Relaxed crystal structures

Fe9Sn (R-3m), relaxed in r2SCAN:
{"group": "R-3m", "cell": {"a": 4.841, "c": 19.644}, "sites": [["Fe", "3a", 0, 0, 0], ["Fe", "6c", 0, 0, 0.139], ["Fe", "18h", 0.1625, 0.8375, 0.2735], ["Sn", "3b", 0, 0, 0.5]]}

Fe9Sn (P-1), relaxed in r2SCAN:
{"group": "P-1", "cell": {"a": 4.858, "b": 4.831, "c": 5.865, "alpha": 72.56, "beta": 107.4, "gamma": 95.04}, "sites": [["Sn", "1a", 0, 0, 0], ["Fe", "1b", 0, 0, 0.5], ["Fe", "2i", 0.7941, 0.5878, 0.3098], ["Fe", "2i", 0.5872, 0.2009, 0.5895], ["Fe", "2i", 0.4135, 0.7934, 0.8953], ["Fe", "2i", 0.2019, 0.4154, 0.2048]]}

Fe9Sn (I4/m), relaxed in r2SCAN:
{"group": "I4/m", "cell": {"a": 13.112, "c": 5.872}, "sites": [["Sn", "8h", 0.4039, 0.7931, 0], ["Fe", "2a", 0, 0, 0], ["Fe", "2b", 0, 0, 0.5], ["Fe", "4c", 0, 0.5, 0], ["Fe", "8h", 0.2013, 0.8983, 0], ["Fe", "8h", 0.2986, 0.0983, 0], ["Fe", "8h", 0.4, 0.3009, 0], ["Fe", "8f", 0.25, 0.25, 0.25], ["Fe", "16i", 0.1429, 0.0473, 0.2378], ["Fe", "16i", 0.3509, 0.9473, 0.2487]]}

Fe9Sn (P-1), relaxed in r2SCAN:
{"group": "P-1", "cell": {"a": 4.851, "b": 4.848, "c": 10.964, "alpha": 99.34, "beta": 80.86, "gamma": 95}, "sites": [["Sn", "2i", 0.472, 0.1248, 0.2258], ["Fe", "2i", 0.2689, 0.1236, 0.0175], ["Fe", "2i", 0.8329, 0.3808, 0.0719], ["Fe", "2i", 0.371, 0.6063, 0.1225], ["Fe", "2i", 0.9402, 0.8671, 0.1743], ["Fe", "2i", 0.0064, 0.3838, 0.2782], ["Fe", "2i", 0.5754, 0.6426, 0.3294], ["Fe", "2i", 0.1104, 0.8668, 0.3794], ["Fe", "2i", 0.6809, 0.1297, 0.432], ["Fe", "2i", 0.2267, 0.3776, 0.473]]}

Fe9Sn (P-1), relaxed in r2SCAN:
{"group": "P-1", "cell": {"a": 4.853, "b": 4.854, "c": 42.829, "alpha": 92.55, "beta": 87.84, "gamma": 95.02}, "sites": [["Sn", "2i", 0.53, 0.069, 0.0565], ["Sn", "2i", 0.5901, 0.2069, 0.1696], ["Sn", "2i", 0.6496, 0.3453, 0.2827], ["Sn", "2i", 0.7076, 0.4826, 0.3957], ["Fe", "2i", 0.2733, 0.1198, 0.0044], ["Fe", "2i", 0.8507, 0.3629, 0.018], ["Fe", "2i", 0.4018, 0.5759, 0.0306], ["Fe", "2i", 0.9846, 0.8239, 0.0436], ["Fe", "2i", 0.0754, 0.314, 0.0695], ["Fe", "2i", 0.6582, 0.562, 0.0825], ["Fe", "2i", 0.2092, 0.775, 0.0951], ["Fe", "2i", 0.7867, 0.0181, 0.1087], ["Fe", "2i", 0.3333, 0.2577, 0.1174], ["Fe", "2i", 0.9108, 0.5009, 0.1311], ["Fe", "2i", 0.4618, 0.7139, 0.1437], ["Fe", "2i", 0.0446, 0.9618, 0.1567], ["Fe", "2i", 0.1354, 0.4521, 0.1826], ["Fe", "2i", 0.7181, 0.7, 0.1956], ["Fe", "2i", 0.2692, 0.9131, 0.2082], ["Fe", "2i", 0.8465, 0.1563, 0.2218], ["Fe", "2i", 0.3932, 0.3959, 0.2305], ["Fe", "2i", 0.9705, 0.6391, 0.2441], ["Fe", "2i", 0.5215, 0.8521, 0.2568], ["Fe", "2i", 0.1042, 0.1001, 0.2698], ["Fe", "2i", 0.1949, 0.5904, 0.2957], ["Fe", "2i", 0.7779, 0.8384, 0.3087], ["Fe", "2i", 0.3288, 0.0514, 0.3213], ["Fe", "2i", 0.9059, 0.2943, 0.3349], ["Fe", "2i", 0.4525, 0.5338, 0.3436], ["Fe", "2i", 0.0299, 0.7771, 0.3573], ["Fe", "2i", 0.5807, -0.0102, 0.3699], ["Fe", "2i", 0.1632, 0.2382, 0.3829], ["Fe", "2i", 0.2556, 0.7291, 0.4088], ["Fe", "2i", 0.8372, 0.9755, 0.4215], ["Fe", "2i", 0.3883, 0.1866, 0.4345], ["Fe", "2i", 0.9697, 0.4352, 0.4472], ["Fe", "2i", 0.5253, 0.6723, 0.4574], ["Fe", "2i", 0.0887, 0.9055, 0.4702], ["Fe", "2i", 0.6535, 0.1432, 0.482], ["Fe", "2i", 0.222, 0.3815, 0.4944]]}

Fe9Sn (C2/m), relaxed in r2SCAN:
{"group": "C2/m", "cell": {"a": 8.728, "b": 4.129, "c": 7.205, "beta": 105.46}, "sites": [["Sn", "2a", 0, 0, 0], ["Fe", "2d", 0, 0.5, 0.5], ["Fe", "4i", 0.312, 0, 0.105], ["Fe", "4i", 0.6101, 0, 0.2171], ["Fe", "4i", 0.8998, 0, 0.3125], ["Fe", "4i", 0.2025, 0, 0.3994]]}

Fe9Sn (C2/m), relaxed in r2SCAN:
{"group": "C2/m", "cell": {"a": 8.788, "b": 4.14, "c": 14.364, "beta": 106.09}, "sites": [["Sn", "4i", 0.9012, 0, 0.1555], ["Fe", "2a", 0, 0, 0], ["Fe", "2c", 0, 0, 0.5], ["Fe", "4i", 0.2954, 0, 0.0433], ["Fe", "4i", 0.5902, 0, 0.1024], ["Fe", "4i", 0.2146, 0, 0.207], ["Fe", "4i", 0.5133, 0, 0.2637], ["Fe", "4i", 0.8026, 0, 0.3111], ["Fe", "4i", 0.1055, 0, 0.3552], ["Fe", "4i", 0.4024, 0, 0.4047], ["Fe", "4i", 0.7008, 0, 0.4526]]}

Fe9Sn (C2/m), relaxed in r2SCAN:
{"group": "C2/m", "cell": {"a": 8.775, "b": 4.139, "c": 28.733, "beta": 105.67}, "sites": [["Sn", "4i", 0.0547, 0, 0.0894], ["Sn", "4i", 0.1646, 0, 0.2681], ["Fe", "4i", 0.1537, 0, 0.0105], ["Fe", "4i", 0.4433, 0, 0.035], ["Fe", "4i", 0.7425, 0, 0.063], ["Fe", "4i", 0.3669, 0, 0.1158], ["Fe", "4i", 0.666, 0, 0.1439], ["Fe", "4i", 0.9556, 0, 0.1684], ["Fe", "4i", 0.2628, 0, 0.1891], ["Fe", "4i", 0.5525, 0, 0.2138], ["Fe", "4i", 0.8522, 0, 0.2419], ["Fe", "4i", 0.4758, 0, 0.2944], ["Fe", "4i", 0.7742, 0, 0.3226], ["Fe", "4i", 0.063, 0, 0.3461], ["Fe", "4i", 0.3648, 0, 0.3683], ["Fe", "4i", 0.661, 0, 0.3931], ["Fe", "4i", 0.9587, 0, 0.4172], ["Fe", "4i", 0.2571, 0, 0.4405], ["Fe", "4i", 0.5544, 0, 0.4646], ["Fe", "4i", 0.8515, 0, 0.4882]]}
